Relaxed point defects in Ca2Zn5Ag5 (Cmmm)

Each is one defect in a periodic cell, named by the atoms that it adds and removes. Nearby atoms may have rearranged, and its site needn't be the most stable one. Unless it was free, the lattice is the bulk crystal's, which may come from another functional.

One Zn vacancy (Ag20Ca8Zn19), relaxed in r2SCAN+rVV10:
47
Lattice="-5.6371 0 8.4591 -5.6371 0 -8.4591 5.6371 -9.4332 0" pbc="T T T"
Ag -1.388 -7.052 -8.384
Ca 0 -9.348 -6.34
Ca -2.742 -4.756 -6.332
Ag -1.396 -7.089 -4.272
Ag -4.223 -7.062 -4.201
Ag -5.637 -4.715 -4.218
Ag -4.229 -2.35 -4.249
Ag -1.411 -2.386 -4.219
Ca 0 -9.429 -2.119
Zn -2.843 -7.912 -2.085
Zn 2.843 -7.912 -2.085
Zn -5.637 -6.221 -2.051
Zn 0 -6.215 -2.144
Ca -2.829 -4.711 -2.12
Zn -5.637 -3.197 -2.099
Zn 0 -3.235 -2.11
Zn -8.457 -1.521 -2.098
Zn -2.817 -1.521 -2.098
Zn -2.844 -9.429 0.013
Zn 2.844 -9.429 0.013
Ag -1.417 -7.054 -0.029
Ag 1.417 -7.054 -0.029
Zn 0 -4.724 -0.01
Ag -7.05 -2.363 -0.017
Ag -4.224 -2.363 -0.017
Ag -1.407 -2.364 0.005
Ag 1.407 -2.364 0.005
Ag -4.249 -7.052 0.075
Zn -5.637 -4.734 0.096
Ca 0 -9.42 2.123
Zn -2.757 -7.922 2.096
Zn 2.757 -7.922 2.096
Zn 0 -6.237 2.096
Ca -2.895 -4.756 2.127
Zn 0 -3.215 2.094
Zn -5.637 -3.123 2.084
Zn -8.429 -1.528 2.093
Zn -2.845 -1.528 2.093
Ag -5.637 -4.757 4.111
Ag -4.241 -7.089 4.187
Ag -4.226 -2.386 4.241
Ag -1.408 -2.35 4.21
Ag -8.447 -0.001 4.229
Ag -2.827 -0.001 4.229
Ag -1.414 -7.062 4.258
Ca -2.808 -4.711 6.339
Ca -5.637 -0.017 6.355
